Relaxed point defects in Ti3Sn2O10 (Cmm2)

Each is one defect in a periodic cell, named by the atoms that it adds and removes. Nearby atoms may have rearranged, and its site needn't be the most stable one. Unless it was free, the lattice is the bulk crystal's, which may come from another functional.

Te in place of one Sn atom (O80Sn15TeTi24, charge +2), loosely relaxed in r2SCAN:
120
Lattice="6.5914 -6.5968 0 -6.5914 -6.5968 0 0 0 -15.2957" pbc="T T T"
Ti -6.59 -6.596 -15.225
O 0 -11.918 -13.876
Ti -0.001 -9.861 -13.887
O -3.289 -8.61 -13.872
O 3.29 -8.61 -13.872
O 0 -7.886 -13.872
Ti -3.291 -6.596 -13.884
Ti 3.293 -6.597 -13.885
O 0 -5.307 -13.871
O -3.289 -4.583 -13.872
O 3.29 -4.583 -13.872
Ti -0.001 -3.331 -13.888
O 0 -1.275 -13.874
O -1.316 -9.902 -12.438
O 1.316 -9.902 -12.438
O -4.62 -6.596 -12.431
O -1.973 -6.597 -12.439
Ti 0.001 -6.596 -12.369
O 1.972 -6.596 -12.439
O 4.62 -6.596 -12.432
Ti -3.296 -3.298 -12.366
O -1.316 -3.291 -12.438
O 1.316 -3.291 -12.438
Ti 3.295 -3.298 -12.368
Ti 0.001 -0.002 -12.349
Sn 0 -9.892 -10.864
Sn -3.291 -6.597 -10.866
Sn 3.291 -6.598 -10.867
Sn 0 -3.3 -10.864
O 0 -11.956 -10.842
O -3.291 -8.658 -10.847
O 3.291 -8.658 -10.847
O 0 -7.831 -10.848
O 0 -5.362 -10.848
O -3.291 -4.536 -10.847
O 3.291 -4.536 -10.847
O 0 -1.237 -10.844
Ti -0.001 -13.19 -9.346
O -1.336 -9.902 -9.305
O 1.336 -9.902 -9.305
O -4.646 -6.597 -9.316
O -1.954 -6.597 -9.304
Ti 0 -6.596 -9.334
O 1.955 -6.597 -9.305
O 4.645 -6.597 -9.317
Ti -3.296 -3.301 -9.311
O -1.336 -3.292 -9.305
O 1.336 -3.292 -9.305
Ti 3.296 -3.3 -9.312
O 0 -11.961 -7.759
O -3.289 -8.655 -7.772
O 3.289 -8.655 -7.772
O 0 -7.836 -7.768
Sn -3.316 -6.595 -7.764
Sn 3.316 -6.595 -7.763
O 0 -5.359 -7.768
O -3.289 -4.537 -7.775
O 3.289 -4.537 -7.774
O 0 -1.235 -7.758
Sn 0 -9.897 -7.749
Sn 0 -3.301 -7.749
Ti -3.295 -9.89 -6.253
Ti 3.297 -9.889 -6.252
Ti -0.002 -6.601 -6.303
Ti -0.001 -0.006 -6.321
O -1.309 -9.926 -6.166
O 1.309 -9.926 -6.166
O -4.637 -6.597 -6.18
O -1.982 -6.597 -6.185
O 1.982 -6.597 -6.185
O 4.637 -6.597 -6.18
O -1.309 -3.267 -6.166
O 1.309 -3.267 -6.166
O -3.3 -8.568 -4.799
O 3.3 -8.569 -4.799
O 0 -7.906 -4.791
Ti -3.264 -6.591 -4.771
Ti 3.26 -6.59 -4.771
O 0 -5.288 -4.789
O -3.3 -4.627 -4.796
O 3.3 -4.627 -4.796
Ti 0.002 -9.826 -4.727
Ti 0.002 -3.376 -4.726
O 0.001 -11.933 -4.643
O 0.001 -1.257 -4.649
O -1.262 -9.873 -3.237
O 1.264 -9.874 -3.238
O -4.663 -6.596 -3.212
O -2.074 -6.597 -3.241
Sn 0 -6.598 -3.195
O 2.073 -6.597 -3.241
O 4.662 -6.596 -3.212
Sn -3.294 -3.296 -3.2
O -1.263 -3.32 -3.238
O 1.264 -3.32 -3.238
Sn 3.296 -3.298 -3.201
Te -0.002 -0.003 -3.209
O 0.001 -11.976 -1.701
O 0.001 -1.217 -1.699
Sn 0.001 -9.884 -1.621
O -3.301 -8.629 -1.569
O 3.302 -8.629 -1.568
O 0 -7.849 -1.568
Sn -3.308 -6.596 -1.593
Sn 3.308 -6.597 -1.596
O 0 -5.344 -1.569
O -3.301 -4.563 -1.569
O 3.302 -4.563 -1.569
Sn 0 -3.307 -1.622
O -1.305 -9.925 -0.033
O 1.305 -9.925 -0.033
O -4.63 -6.596 -0.02
O -1.981 -6.596 -0.009
Ti 0.001 -6.596 -0.016
O 1.982 -6.596 -0.01
O 4.629 -6.596 -0.02
Ti -3.296 -3.298 -0.009
O -1.304 -3.268 -0.033
O 1.304 -3.268 -0.033
Ti 3.295 -3.298 -0.009

Te in place of one Sn atom (O80Sn15TeTi24), loosely relaxed in r2SCAN:
120
Lattice="6.5914 -6.5968 0 -6.5914 -6.5968 0 0 0 -15.2957" pbc="T T T"
O -1.318 -9.859 -15.292
O 1.318 -9.86 -15.292
Ti 0 -6.566 -15.284
Ti -0.001 -9.913 -13.878
O -3.303 -8.61 -13.859
O 3.304 -8.61 -13.858
O 0 -7.869 -13.854
Ti -3.308 -6.596 -13.885
Ti 3.307 -6.597 -13.884
O 0 -5.312 -13.863
O -3.302 -4.582 -13.871
O 3.303 -4.582 -13.871
Ti -0.001 -3.212 -13.88
O 0 -11.893 -13.822
O 0 -1.296 -13.813
Ti 0 -13.178 -12.382
O -1.322 -9.882 -12.427
O 1.323 -9.882 -12.427
O -4.61 -6.591 -12.433
O -1.976 -6.594 -12.435
Ti 0 -6.596 -12.4
O 1.978 -6.594 -12.434
O 4.61 -6.591 -12.432
Ti -3.295 -3.296 -12.363
O -1.322 -3.309 -12.43
O 1.322 -3.309 -12.43
Ti 3.293 -3.296 -12.364
O 0 -11.951 -10.852
Sn 0.001 -9.893 -10.864
O -3.3 -8.657 -10.85
O 3.3 -8.656 -10.851
Sn -3.291 -6.597 -10.87
Sn 3.29 -6.597 -10.866
Sn 0 -3.296 -10.863
O 0 -7.833 -10.849
O 0 -5.354 -10.844
O -3.297 -4.536 -10.848
O 3.298 -4.536 -10.849
O 0.001 -1.241 -10.847
Ti 0 -6.588 -9.359
O -1.342 -9.886 -9.317
O 1.342 -9.887 -9.317
O -4.628 -6.594 -9.322
O -1.953 -6.595 -9.316
O 1.951 -6.595 -9.316
O 4.632 -6.594 -9.323
Ti -3.295 -3.301 -9.314
O -1.343 -3.308 -9.314
O 1.343 -3.308 -9.315
Ti 3.295 -3.302 -9.313
Ti 0.001 -0.009 -9.334
O 0.001 -11.949 -7.819
Sn 0.001 -9.905 -7.769
O -3.3 -8.656 -7.79
O 3.3 -8.656 -7.79
O 0 -7.836 -7.791
Sn -3.295 -6.596 -7.769
Sn 3.295 -6.596 -7.772
O 0 -5.352 -7.785
O -3.295 -4.537 -7.785
O 3.296 -4.537 -7.784
Sn 0.001 -3.291 -7.766
O 0.001 -1.244 -7.824
Ti -0.001 -13.183 -6.299
Ti -3.292 -9.883 -6.262
Ti 3.292 -9.883 -6.262
Ti -0.001 -6.613 -6.323
O -1.324 -9.863 -6.203
O 1.324 -9.863 -6.203
O -4.605 -6.619 -6.2
O -1.959 -6.605 -6.206
O 1.961 -6.605 -6.206
O 4.605 -6.619 -6.201
O -1.314 -3.273 -6.184
O 1.314 -3.273 -6.184
O 0 -11.839 -4.961
Ti 0 -9.832 -4.757
O -3.273 -8.587 -4.801
O 3.274 -8.586 -4.802
O 0.001 -7.907 -4.794
Ti -3.285 -6.599 -4.763
Ti 3.282 -6.599 -4.763
O 0.001 -5.263 -4.804
O -3.294 -4.626 -4.812
O 3.295 -4.626 -4.812
O 0 -1.266 -4.777
Ti 0.001 -3.367 -4.744
Te -0.001 -13.155 -3.268
O -4.507 -6.642 -3.254
O 4.51 -6.642 -3.254
O -1.25 -9.943 -3.237
O 1.25 -9.943 -3.237
O -2.018 -6.582 -3.241
Sn 0 -6.575 -3.202
O 2.019 -6.582 -3.242
Sn -3.3 -3.312 -3.203
O -1.261 -3.286 -3.236
O 1.26 -3.286 -3.236
Sn 3.299 -3.313 -3.202
Sn 0.001 -9.848 -1.594
O -3.274 -8.64 -1.572
O 3.274 -8.64 -1.572
O 0.001 -7.835 -1.574
Sn -3.259 -6.603 -1.601
Sn 3.261 -6.603 -1.603
O 0.001 -5.325 -1.557
O -3.298 -4.566 -1.561
O 3.298 -4.567 -1.561
Sn 0.001 -3.295 -1.606
O 0 -1.236 -1.567
O 0 -11.868 -1.364
Ti -0.001 -13.168 -0.053
Ti -3.294 -9.891 -0.002
Ti 3.292 -9.892 -0.002
O -4.602 -6.62 -0.017
O -1.973 -6.596 -0.002
O 1.975 -6.596 -0.002
O 4.602 -6.62 -0.016
O -1.313 -3.276 -0.016
O 1.313 -3.276 -0.016

Te in place of one Sn atom (O80Sn15TeTi24, charge +1, atomic moments summing to 0.9 μB), loosely relaxed in r2SCAN:
120
Lattice="6.5914 -6.5968 0 -6.5914 -6.5968 0 0 0 -15.2957" pbc="T T T"
O 0.002 -11.91 -13.858
Ti 0.001 -9.892 -13.895
O -3.293 -8.611 -13.86
O 3.295 -8.611 -13.86
O 0.001 -7.88 -13.858
Ti -3.295 -6.598 -13.887
Ti 3.296 -6.598 -13.887
O 0.001 -5.31 -13.863
O -3.296 -4.581 -13.859
O 3.298 -4.581 -13.859
Ti 0.001 -3.298 -13.889
O 0.001 -1.286 -13.863
Ti 0.001 -13.185 -12.393
O -1.319 -9.894 -12.434
O 1.322 -9.894 -12.434
O -4.613 -6.6 -12.427
O -1.975 -6.592 -12.428
Ti 0.001 -6.605 -12.39
O 1.977 -6.592 -12.429
O 4.617 -6.6 -12.429
Ti -3.296 -3.3 -12.373
O -1.322 -3.297 -12.43
O 1.324 -3.298 -12.43
Ti 3.297 -3.301 -12.374
O 0.001 -11.949 -10.854
Sn 0.001 -9.895 -10.882
O 0.001 -7.841 -10.854
Sn -3.294 -6.595 -10.858
Sn 3.297 -6.595 -10.862
Sn 0.001 -3.298 -10.874
O -3.277 -8.659 -10.832
O 3.281 -8.659 -10.832
O 0.001 -5.356 -10.837
O -3.311 -4.531 -10.834
O 3.314 -4.531 -10.834
O 0.001 -1.24 -10.837
O -1.297 -9.896 -9.266
O 1.3 -9.896 -9.266
O -4.64 -6.591 -9.31
O -1.949 -6.6 -9.31
Ti 0.002 -6.586 -9.345
O 1.954 -6.6 -9.31
O 4.64 -6.592 -9.31
Ti -3.254 -3.292 -9.308
O -1.334 -3.298 -9.314
O 1.337 -3.298 -9.314
Ti 3.257 -3.291 -9.309
Ti 0 -0.009 -9.348
O 0.001 -11.893 -7.784
Te 0.001 -9.895 -7.755
O -3.294 -8.657 -7.791
O 3.296 -8.657 -7.791
O 0.001 -7.896 -7.783
Sn -3.295 -6.598 -7.764
Sn 3.297 -6.598 -7.761
O 0.002 -5.369 -7.785
O -3.295 -4.537 -7.788
O 3.298 -4.537 -7.789
Sn 0.002 -3.299 -7.757
O 0.001 -1.227 -7.783
O -1.283 -9.894 -6.252
O 1.286 -9.894 -6.253
Ti -3.254 -3.31 -6.261
Ti 3.255 -3.31 -6.262
O -4.616 -6.598 -6.195
O -1.973 -6.593 -6.195
Ti 0.001 -6.584 -6.244
O 1.974 -6.593 -6.194
O 4.62 -6.598 -6.194
O -1.319 -3.298 -6.192
O 1.322 -3.298 -6.192
Ti 0.001 -0.017 -6.245
O 0.001 -11.866 -4.804
O -3.276 -8.579 -4.816
O 3.279 -8.579 -4.816
O 0.001 -7.921 -4.805
O 0.001 -5.275 -4.808
O -3.313 -4.608 -4.817
O 3.316 -4.608 -4.817
O 0.001 -1.319 -4.809
Ti 0 -9.897 -4.714
Ti -3.295 -6.606 -4.746
Ti 3.296 -6.605 -4.745
Ti 0 -3.3 -4.718
Sn 0.001 -13.179 -3.202
Sn -3.29 -9.895 -3.204
O -1.26 -9.893 -3.228
O 1.263 -9.894 -3.228
Sn 3.292 -9.895 -3.203
O -4.555 -6.602 -3.242
O -2.034 -6.588 -3.242
Sn 0.001 -6.61 -3.202
O 2.036 -6.589 -3.242
O 4.557 -6.602 -3.242
O -1.26 -3.297 -3.241
O 1.263 -3.297 -3.241
O 0.001 -11.932 -1.558
Sn 0.002 -9.894 -1.601
O -3.295 -8.635 -1.564
O 3.298 -8.635 -1.564
O 0.001 -7.856 -1.558
Sn -3.294 -6.596 -1.607
Sn 3.297 -6.596 -1.607
O 0.001 -5.336 -1.567
O -3.294 -4.557 -1.564
O 3.296 -4.557 -1.565
Sn 0.002 -3.297 -1.603
O 0.001 -1.259 -1.568
Ti -3.296 -9.893 -0.009
O -1.314 -9.895 -0.007
O 1.316 -9.895 -0.007
O -4.61 -6.598 -0.01
O -1.979 -6.594 -0.009
Ti 0.001 -6.588 -0.017
O 1.981 -6.594 -0.01
O 4.613 -6.598 -0.009
Ti -3.293 -3.297 -0.008
O -1.313 -3.298 -0.01
O 1.315 -3.298 -0.009
Ti 0.001 -0.007 -0.017

Te in place of one Sn atom (O80Sn15TeTi24, charge +2), loosely relaxed in HSE06:
120
Lattice="6.5914 -6.5968 0 -6.5914 -6.5968 0 0 0 -15.2957" pbc="T T T"
Ti -6.59 -6.595 -15.215
O 0 -11.926 -13.873
Ti -0.001 -9.85 -13.888
O -3.29 -8.619 -13.87
O 3.29 -8.619 -13.87
O 0 -7.875 -13.87
Ti -3.289 -6.596 -13.884
Ti 3.292 -6.597 -13.885
O 0 -5.318 -13.87
O -3.29 -4.574 -13.87
O 3.29 -4.574 -13.87
Ti -0.001 -3.342 -13.889
O 0 -1.267 -13.873
O -1.31 -9.9 -12.437
O 1.31 -9.9 -12.437
Ti 3.295 -9.894 -12.363
O -4.616 -6.597 -12.431
O -1.978 -6.597 -12.437
Ti 0.002 -6.596 -12.366
O 1.978 -6.597 -12.437
O 4.617 -6.596 -12.431
O -1.31 -3.293 -12.438
O 1.31 -3.293 -12.438
Ti 3.295 -3.298 -12.364
Ti 0.001 -0.002 -12.343
Sn 0 -9.891 -10.864
Sn -3.294 -6.598 -10.867
Sn 3.294 -6.598 -10.868
Sn 0 -3.301 -10.864
O 0 -11.961 -10.838
O -3.293 -8.663 -10.845
O 3.293 -8.663 -10.844
O 0 -7.826 -10.847
O 0 -5.366 -10.847
O -3.293 -4.532 -10.844
O 3.293 -4.532 -10.844
O 0 -1.231 -10.839
Ti 0 -13.19 -9.344
O -1.332 -9.9 -9.306
O 1.332 -9.9 -9.306
O -4.643 -6.597 -9.316
O -1.958 -6.597 -9.308
Ti 0 -6.596 -9.34
O 1.958 -6.597 -9.308
O 4.643 -6.597 -9.316
Ti -3.296 -3.302 -9.31
O -1.332 -3.293 -9.306
O 1.332 -3.293 -9.306
Ti 3.296 -3.301 -9.311
O 0 -11.965 -7.756
O -3.29 -8.659 -7.774
O 3.291 -8.659 -7.774
O 0 -7.83 -7.77
Sn -3.314 -6.595 -7.765
Sn 3.314 -6.595 -7.765
O 0 -5.366 -7.77
O -3.291 -4.533 -7.775
O 3.291 -4.533 -7.775
O 0 -1.232 -7.755
Sn 0 -9.896 -7.749
Sn 0 -3.302 -7.749
Ti -3.295 -9.888 -6.254
Ti 3.298 -9.887 -6.253
Ti -0.001 -6.602 -6.312
Ti -0.001 -0.006 -6.327
O -1.305 -9.918 -6.17
O 1.304 -9.918 -6.17
O -4.632 -6.596 -6.186
O -1.986 -6.596 -6.189
O 1.986 -6.596 -6.189
O 4.632 -6.596 -6.185
O -1.304 -3.277 -6.17
O 1.304 -3.277 -6.17
O -3.3 -8.572 -4.802
O 3.3 -8.573 -4.802
O 0 -7.897 -4.793
Ti -3.256 -6.591 -4.778
Ti 3.254 -6.589 -4.779
O 0 -5.297 -4.792
O -3.3 -4.622 -4.8
O 3.3 -4.623 -4.8
Ti 0.001 -9.81 -4.728
Ti 0.001 -3.39 -4.728
O 0 -1.259 -4.652
O 0 -11.931 -4.649
O -1.259 -9.866 -3.24
O 1.26 -9.866 -3.24
O -4.656 -6.596 -3.21
O -2.079 -6.597 -3.244
Sn 0 -6.598 -3.189
O 2.079 -6.597 -3.244
O 4.656 -6.596 -3.21
Sn -3.295 -3.297 -3.196
O -1.26 -3.327 -3.241
O 1.26 -3.327 -3.241
Sn 3.296 -3.297 -3.196
Te -0.001 -0.001 -3.21
O 0 -11.971 -1.703
O 0 -1.222 -1.703
Sn 0 -9.881 -1.623
O -3.302 -8.631 -1.567
O 3.302 -8.631 -1.567
O 0 -7.846 -1.569
Sn -3.308 -6.597 -1.595
Sn 3.309 -6.597 -1.596
O 0 -5.348 -1.569
O -3.302 -4.562 -1.568
O 3.302 -4.562 -1.567
Sn 0 -3.312 -1.625
O -1.297 -9.92 -0.027
O 1.298 -9.92 -0.027
O -4.623 -6.596 -0.013
O -1.988 -6.596 -0.003
Ti 0.001 -6.596 -0.016
O 1.988 -6.596 -0.003
O 4.623 -6.596 -0.012
Ti -3.297 -3.299 -0.005
O -1.297 -3.274 -0.028
O 1.297 -3.274 -0.028
Ti 3.295 -3.298 -0.006

Te in place of one Sn atom (O80Sn15TeTi24, charge +1, atomic moments summing to 0.9 μB), loosely relaxed in HSE06:
120
Lattice="6.5914 -6.5968 0 -6.5914 -6.5968 0 0 0 -15.2957" pbc="T T T"
O -1.984 -6.597 -15.294
O 1.983 -6.597 -15.294
Ti 6.588 -6.598 -15.253
O 0 -11.92 -13.862
Ti 0.001 -9.889 -13.884
O -3.295 -8.619 -13.865
O 3.295 -8.619 -13.865
O 0 -7.874 -13.863
Ti -3.304 -6.594 -13.882
Ti 3.298 -6.594 -13.881
O 0 -5.32 -13.863
O -3.295 -4.575 -13.866
O 3.295 -4.575 -13.866
Ti 0.001 -3.305 -13.884
O 0 -1.274 -13.862
Ti -3.295 -9.892 -12.358
O -1.313 -9.896 -12.434
O 1.313 -9.896 -12.434
Ti 3.296 -9.892 -12.358
O -4.611 -6.597 -12.433
O -1.98 -6.596 -12.434
Ti -0.003 -6.598 -12.377
O 1.98 -6.596 -12.434
O 4.611 -6.597 -12.432
O -1.313 -3.298 -12.434
O 1.313 -3.298 -12.434
Ti 6.589 -6.595 -12.336
Sn 0 -9.897 -10.862
Sn -3.293 -6.597 -10.865
Sn 3.293 -6.597 -10.865
Sn 0 -3.297 -10.863
O 0 -11.96 -10.847
O -3.295 -8.662 -10.846
O 3.295 -8.662 -10.846
O 0 -7.83 -10.847
O 0 -5.364 -10.845
O -3.294 -4.532 -10.845
O 3.295 -4.532 -10.845
O 0 -1.234 -10.847
O -1.336 -9.894 -9.31
O 1.336 -9.894 -9.31
O -4.634 -6.597 -9.317
O -1.956 -6.598 -9.311
Ti 0 -6.597 -9.347
O 1.956 -6.598 -9.311
O 4.634 -6.597 -9.317
Ti -3.296 -3.303 -9.308
O -1.335 -3.299 -9.31
O 1.336 -3.3 -9.31
Ti 3.296 -3.303 -9.307
Ti 0 -0.002 -9.301
O 0 -11.96 -7.789
Sn 0 -9.902 -7.757
O -3.293 -8.66 -7.778
O 3.294 -8.66 -7.778
O 0 -7.832 -7.777
Sn -3.304 -6.596 -7.766
Sn 3.305 -6.596 -7.765
O 0 -5.361 -7.779
O -3.293 -4.533 -7.779
O 3.294 -4.533 -7.779
Sn 0 -3.292 -7.756
O 0 -1.234 -7.789
Ti -3.297 -9.888 -6.255
Ti 3.294 -9.887 -6.256
Ti -6.59 -6.595 -6.269
Ti 0.004 -6.596 -6.317
O -1.309 -9.904 -6.181
O 1.31 -9.904 -6.181
O -4.612 -6.596 -6.189
O -1.975 -6.596 -6.196
O 1.976 -6.596 -6.196
O 4.613 -6.596 -6.188
O -1.31 -3.29 -6.181
O 1.31 -3.29 -6.181
O 0.001 -11.909 -4.76
O -3.293 -8.577 -4.802
O 3.293 -8.576 -4.802
O 0 -7.904 -4.796
Ti -3.263 -6.59 -4.771
Ti 3.27 -6.59 -4.768
O 0 -5.289 -4.796
O -3.293 -4.618 -4.801
O 3.293 -4.618 -4.801
O 0.001 -1.285 -4.761
Ti -0.001 -9.815 -4.741
Ti -0.001 -3.376 -4.741
O -1.256 -9.891 -3.239
O 1.256 -9.891 -3.239
Te -6.589 -6.598 -3.208
O -4.578 -6.598 -3.229
O -2.048 -6.597 -3.241
Sn 0.001 -6.597 -3.193
O 2.048 -6.597 -3.241
O 4.577 -6.597 -3.229
Sn -3.296 -3.298 -3.195
O -1.256 -3.303 -3.239
O 1.256 -3.303 -3.239
Sn 3.295 -3.298 -3.195
O 0 -11.947 -1.602
Sn 0.001 -9.879 -1.613
O -3.294 -8.634 -1.563
O 3.294 -8.633 -1.563
O 0 -7.849 -1.564
Sn -3.283 -6.597 -1.598
Sn 3.282 -6.597 -1.597
O 0 -5.345 -1.564
O -3.294 -4.56 -1.563
O 3.294 -4.56 -1.564
Sn 0 -3.316 -1.612
O 0.001 -1.248 -1.602
O -1.303 -9.906 -0.014
O 1.303 -9.906 -0.014
O -4.61 -6.597 -0.011
Ti -0.003 -6.597 -0.004
O 4.61 -6.597 -0.011
Ti -3.295 -3.299 0
O -1.303 -3.288 -0.014
O 1.303 -3.288 -0.014
Ti 3.296 -3.298 0.001

Te in place of one Sn atom (O80Sn15TeTi24), loosely relaxed in HSE06:
120
Lattice="6.5914 -6.5968 0 -6.5914 -6.5968 0 0 0 -15.2957" pbc="T T T"
Ti -3.294 -9.89 -15.292
O -1.315 -9.856 -15.284
O 1.315 -9.856 -15.284
Ti 3.293 -9.89 -15.292
Ti 0 -6.564 -15.281
Ti -0.001 -9.921 -13.879
O -3.303 -8.619 -13.857
O 3.303 -8.619 -13.857
O 0 -7.861 -13.854
Ti -3.311 -6.596 -13.888
Ti 3.309 -6.596 -13.888
O 0 -5.32 -13.863
O -3.3 -4.573 -13.87
O 3.301 -4.573 -13.87
Ti -0.001 -3.201 -13.882
O 0 -11.901 -13.824
O 0 -1.283 -13.821
Ti 0 -13.175 -12.385
O -1.318 -9.884 -12.427
O 1.319 -9.884 -12.427
Ti 3.297 -9.892 -12.358
O -4.605 -6.592 -12.434
O -1.981 -6.594 -12.435
Ti -0.001 -6.596 -12.401
O 1.982 -6.594 -12.435
O 4.606 -6.592 -12.434
O -1.317 -3.305 -12.432
O 1.317 -3.305 -12.432
Ti 3.293 -3.295 -12.359
Sn 0 -9.894 -10.864
Sn -3.292 -6.597 -10.869
Sn 3.293 -6.597 -10.869
Sn 0 -3.294 -10.866
O 0 -11.955 -10.848
O -3.299 -8.662 -10.845
O 3.299 -8.662 -10.845
O 0 -7.828 -10.845
O 0 -5.357 -10.843
O -3.295 -4.532 -10.845
O 3.296 -4.533 -10.845
O 0 -1.237 -10.849
Ti 0 -6.585 -9.363
O -1.339 -9.89 -9.314
O 1.34 -9.89 -9.314
O -4.626 -6.596 -9.321
O -1.955 -6.595 -9.316
O 1.956 -6.595 -9.317
O 4.627 -6.596 -9.321
Ti -3.293 -3.304 -9.31
O -1.337 -3.305 -9.313
O 1.337 -3.305 -9.313
Ti 3.293 -3.304 -9.311
Ti 0 -0.016 -9.337
O 0 -11.957 -7.819
Sn 0 -9.905 -7.767
O -3.298 -8.66 -7.791
O 3.299 -8.66 -7.791
O 0 -7.833 -7.796
Sn -3.295 -6.595 -7.768
Sn 3.296 -6.595 -7.769
O 0 -5.356 -7.783
O -3.295 -4.533 -7.781
O 3.295 -4.533 -7.781
Sn 0 -3.288 -7.759
O 0 -1.237 -7.821
Ti -0.001 -13.169 -6.295
Ti -3.288 -9.88 -6.261
Ti 3.289 -9.88 -6.261
Ti -0.001 -6.618 -6.331
O -1.319 -9.865 -6.203
O 1.319 -9.865 -6.202
O -4.6 -6.614 -6.198
O -1.961 -6.603 -6.209
O 1.962 -6.603 -6.209
O 4.6 -6.614 -6.198
O -1.31 -3.278 -6.182
O 1.31 -3.278 -6.182
O 0 -11.844 -4.968
Ti 0 -9.83 -4.756
O -3.274 -8.589 -4.805
O 3.274 -8.589 -4.804
O 0 -7.909 -4.799
Ti -3.279 -6.596 -4.764
Ti 3.275 -6.596 -4.764
O 0 -5.277 -4.804
O -3.293 -4.618 -4.812
O 3.293 -4.618 -4.812
O 0 -1.265 -4.77
Ti 0 -3.391 -4.747
Te -0.002 -13.168 -3.277
O -4.504 -6.639 -3.266
O 4.505 -6.639 -3.265
O -1.245 -9.937 -3.236
O 1.246 -9.937 -3.236
O -2.019 -6.587 -3.244
Sn 0 -6.589 -3.195
O 2.02 -6.587 -3.244
Sn -3.299 -3.307 -3.199
O -1.257 -3.293 -3.24
O 1.258 -3.293 -3.241
Sn 3.3 -3.307 -3.199
Sn 0 -9.845 -1.589
O -3.281 -8.641 -1.573
O 3.281 -8.64 -1.572
O 0 -7.839 -1.57
Sn -3.263 -6.604 -1.608
Sn 3.263 -6.604 -1.607
O 0 -5.33 -1.562
O -3.301 -4.565 -1.564
O 3.301 -4.565 -1.564
Sn 0 -3.301 -1.609
O 0 -1.238 -1.578
O 0 -11.859 -1.345
Ti -0.001 -13.153 -0.072
O -4.594 -6.616 -0.015
O -1.982 -6.596 0
O 1.982 -6.596 0
O 4.595 -6.616 -0.015
O -1.306 -3.278 -0.013
O 1.307 -3.278 -0.013
